Relaxed surfaces of OsPt15Co16 (P4/mmm)

Miller indices refer to the conventional cell with roughly a = 7.6 Å, c = 7.4 Å. A slab's termination, or an adsorbate's site, needn't be the most stable one. Unless it was free, the lattice is the bulk crystal's, which may come from another functional.

A (111) slab (32 Co, 2 Os and 30 Pt atoms, net moment 79.8 μB), relaxed in r2SCAN with the first 32 atoms held:
64
Lattice="10.6191 0 0 5.2171 9.2491 0 0 0 20.9388" pbc="T T F"
Pt 1.3 0.759 5.977
Co 4.011 0.798 6.049
Pt 6.621 0.78 5.978
Co 9.311 0.85 6.047
Co 2.666 3.101 6.049
Pt 5.261 3.073 5.967
Co 7.979 3.097 6.007
Pt 10.583 3.087 5.987
Pt 3.932 5.384 5.978
Co 6.617 5.428 6.007
Pt 9.228 5.39 5.975
Co 5.315 7.693 6.047
Pt 7.888 7.701 5.987
Pt 13.23 7.727 5.972
Co 11.93 5.469 6.091
Co 10.625 7.704 6.091
Pt 2.701 1.577 8.138
Co 5.348 1.58 8.134
Pt 8.011 1.577 8.138
Co 10.673 1.575 8.142
Co 4.004 3.881 8.134
Pt 6.657 3.888 8.133
Pt 11.969 3.89 8.138
Pt 5.31 6.202 8.138
Os 10.619 6.202 8.138
Co 13.243 6.211 8.125
Co 6.615 8.523 8.142
Pt 9.269 8.514 8.138
Co 11.917 8.483 8.125
Pt 14.581 8.516 8.143
Co 9.322 3.921 8.152
Co 7.995 6.193 8.152
Pt 0.018 0.011 10.331
Co 2.663 0.034 10.344
Pt 5.352 0.025 10.306
Co 1.338 2.303 10.344
Pt 3.99 2.331 10.301
Pt 9.294 2.326 10.312
Co 6.626 2.361 10.34
Pt 2.651 4.649 10.306
Co 5.312 4.611 10.34
Pt 7.962 4.65 10.302
Co 10.561 4.689 10.285
Co 9.273 6.895 10.285
Pt 6.592 6.953 10.312
Pt 11.923 6.963 10.325
Co 7.986 0.018 10.352
Co 3.939 6.947 10.352
Co 4.007 0.781 12.394
Co 9.296 0.856 12.438
Co 2.649 3.107 12.394
Os 5.371 3.137 12.398
Co 7.918 3.175 12.404
Co 6.656 5.336 12.404
Co 11.97 5.42 12.434
Co 5.313 7.676 12.438
Co 10.601 7.763 12.434
Pt 1.389 0.811 12.525
Pt 6.699 0.838 12.509
Pt 10.675 3.143 12.462
Pt 4.021 5.423 12.509
Pt 9.371 5.473 12.504
Pt 7.982 7.754 12.462
Pt 13.333 7.787 12.511

A (111) slab with H2O added as an adsorbate (32 Co, 2 H, 1 O, 2 Os and 30 Pt atoms, net moment 79.8 μB), relaxed in r2SCAN with the first 32 atoms held:
67
Lattice="10.6191 0 0 5.2171 9.2491 0 0 0 20.9388" pbc="T T F"
Pt 1.464 0.855 5.945
Pt 6.768 0.872 5.948
Pt 4.085 5.467 5.948
Pt 9.435 5.511 5.949
Co 4.074 0.807 6.039
Co 9.363 0.886 6.006
Co 2.704 3.152 6.039
Os 5.434 3.174 6.045
Co 7.975 3.21 6.031
Pt 10.738 3.176 5.98
Co 6.714 5.37 6.031
Co 12.028 5.46 6.001
Co 5.372 7.72 6.006
Pt 8.042 7.792 5.98
Co 10.665 7.794 6.001
Pt 13.394 7.823 5.958
Co 8.062 0.049 8.12
Pt 0.092 0.054 8.127
Co 2.742 0.059 8.133
Pt 5.402 0.054 8.127
Co 1.398 2.359 8.133
Pt 4.052 2.366 8.126
Co 6.699 2.389 8.102
Pt 9.364 2.361 8.127
Pt 2.701 4.679 8.127
Co 5.373 4.661 8.102
Pt 8.011 4.679 8.127
Co 4.004 6.998 8.12
Pt 6.657 6.996 8.127
Pt 11.969 6.991 8.128
Co 10.649 4.696 8.152
Co 9.322 6.968 8.152
Pt 2.752 1.609 10.313
Co 5.429 1.629 10.303
Pt 8.075 1.631 10.319
Co 10.743 1.62 10.306
Co 4.069 3.942 10.318
Pt 6.725 3.925 10.331
Pt 12.027 3.923 10.283
Co 9.385 3.985 10.296
Pt 5.358 6.238 10.298
Co 8.071 6.243 10.288
Os 10.669 6.231 10.276
Co 13.317 6.257 10.332
Co 11.996 8.515 10.33
Co 6.691 8.566 10.303
Pt 9.342 8.555 10.312
Pt 14.64 8.554 10.287
Co 11.985 5.487 12.331
Co 4.072 0.809 12.419
Co 9.408 0.822 12.372
Co 2.705 3.143 12.422
Pt 10.659 3.116 12.449
Co 6.684 5.452 12.409
Co 5.34 7.749 12.405
Co 10.693 7.709 12.357
Pt 1.368 0.787 12.49
Pt 6.66 0.785 12.462
Pt 5.288 3.087 12.47
Co 8.002 3.142 12.523
Pt 3.99 5.421 12.484
Pt 9.32 5.44 12.462
Pt 7.934 7.723 12.46
Pt 13.282 7.754 12.474
O 8.019 3.024 14.663
H 7.566 2.196 14.878
H 8.944 2.901 14.914

A (111) slab with H2O added as an adsorbate (32 Co, 2 H, 1 O, 2 Os and 30 Pt atoms, net moment 79.6 μB), relaxed in r2SCAN with the first 32 atoms held:
67
Lattice="10.6191 0 0 5.2171 9.2491 0 0 0 20.9388" pbc="T T F"
Pt 1.3 0.759 5.977
Co 4.011 0.798 6.049
Pt 6.621 0.78 5.978
Co 9.311 0.85 6.047
Co 2.666 3.101 6.049
Pt 5.261 3.073 5.967
Co 7.979 3.097 6.007
Pt 10.583 3.087 5.987
Pt 3.932 5.384 5.978
Co 6.617 5.428 6.007
Pt 9.228 5.39 5.975
Co 5.315 7.693 6.047
Pt 7.888 7.701 5.987
Pt 13.23 7.727 5.972
Co 11.93 5.469 6.091
Co 10.625 7.704 6.091
Pt 2.701 1.577 8.138
Co 5.348 1.58 8.134
Pt 8.011 1.577 8.138
Co 10.673 1.575 8.142
Co 4.004 3.881 8.134
Pt 6.657 3.888 8.133
Pt 11.969 3.89 8.138
Pt 5.31 6.202 8.138
Os 10.619 6.202 8.138
Co 13.243 6.211 8.125
Co 6.615 8.523 8.142
Pt 9.269 8.514 8.138
Co 11.917 8.483 8.125
Pt 14.581 8.516 8.143
Co 9.322 3.921 8.152
Co 7.995 6.193 8.152
Co 2.651 0.032 10.302
Pt 5.329 0.008 10.322
Pt 10.617 0.019 10.349
Co 1.338 2.295 10.323
Pt 4.004 2.334 10.288
Co 6.639 2.335 10.313
Pt 9.312 2.324 10.33
Pt 2.629 4.639 10.326
Co 5.289 4.641 10.322
Pt 7.949 4.653 10.304
Co 10.547 4.686 10.267
Co 3.942 6.943 10.342
Co 9.269 6.885 10.296
Pt 6.605 6.968 10.306
Pt 11.929 6.965 10.29
Co 7.971 0.043 10.353
Co 4.023 0.851 12.447
Co 2.735 3.088 12.435
Co 7.957 3.144 12.403
Os 5.385 3.185 12.354
Pt 10.754 3.176 12.442
Co 6.648 5.424 12.439
Co 11.954 5.483 12.448
Co 5.286 7.698 12.403
Co 10.62 7.747 12.437
Pt 1.436 0.826 12.497
Pt 6.681 0.876 12.512
Pt 4.021 5.438 12.521
Pt 9.363 5.463 12.509
Pt 8.025 7.78 12.454
Pt 13.296 7.798 12.488
Co 9.329 0.889 12.591
O 9.472 0.768 14.708
H 10.411 0.719 14.935
H 14.295 9.172 14.966

A (111) slab with NH3 added as an adsorbate (32 Co, 3 H, 1 N, 2 Os and 30 Pt atoms, net moment 79.2 μB), relaxed in r2SCAN with the first 32 atoms held:
68
Lattice="10.6191 0 0 5.2171 9.2491 0 0 0 20.9388" pbc="T T F"
Pt 1.3 0.759 5.977
Co 4.011 0.798 6.049
Pt 6.621 0.78 5.978
Co 9.311 0.85 6.047
Co 2.666 3.101 6.049
Pt 5.261 3.073 5.967
Co 7.979 3.097 6.007
Pt 10.583 3.087 5.987
Pt 3.932 5.384 5.978
Co 6.617 5.428 6.007
Pt 9.228 5.39 5.975
Co 5.315 7.693 6.047
Pt 7.888 7.701 5.987
Pt 13.23 7.727 5.972
Co 11.93 5.469 6.091
Co 10.625 7.704 6.091
Pt 2.701 1.577 8.138
Co 5.348 1.58 8.134
Pt 8.011 1.577 8.138
Co 10.673 1.575 8.142
Co 4.004 3.881 8.134
Pt 6.657 3.888 8.133
Pt 11.969 3.89 8.138
Pt 5.31 6.202 8.138
Os 10.619 6.202 8.138
Co 13.243 6.211 8.125
Co 6.615 8.523 8.142
Pt 9.269 8.514 8.138
Co 11.917 8.483 8.125
Pt 14.581 8.516 8.143
Co 9.322 3.921 8.152
Co 7.995 6.193 8.152
Pt 0.032 0.007 10.331
Co 2.665 0.044 10.34
Pt 5.347 0.013 10.312
Co 7.985 0.012 10.345
Co 1.36 2.299 10.344
Pt 4.022 2.347 10.296
Pt 9.31 2.326 10.304
Pt 2.653 4.639 10.305
Pt 7.961 4.642 10.302
Co 10.553 4.68 10.301
Co 3.949 6.94 10.336
Co 9.282 6.888 10.283
Pt 6.609 6.968 10.299
Pt 11.934 6.969 10.294
Co 6.628 2.376 10.367
Co 5.317 4.607 10.375
Co 3.997 0.812 12.386
Co 9.3 0.824 12.413
Co 2.659 3.102 12.416
Co 7.949 3.133 12.398
Co 6.614 5.427 12.376
Co 11.954 5.441 12.421
Co 5.29 7.717 12.437
Co 10.6 7.731 12.449
Pt 1.39 0.827 12.533
Pt 6.701 0.81 12.506
Os 5.334 3.107 12.48
Pt 10.688 3.161 12.46
Pt 4.012 5.43 12.516
Pt 9.344 5.475 12.516
Pt 7.981 7.775 12.461
Pt 13.309 7.762 12.516
N 5.408 3.138 14.674
H 5.426 2.185 15.021
H 4.584 3.607 15.036
H 6.228 3.619 15.024
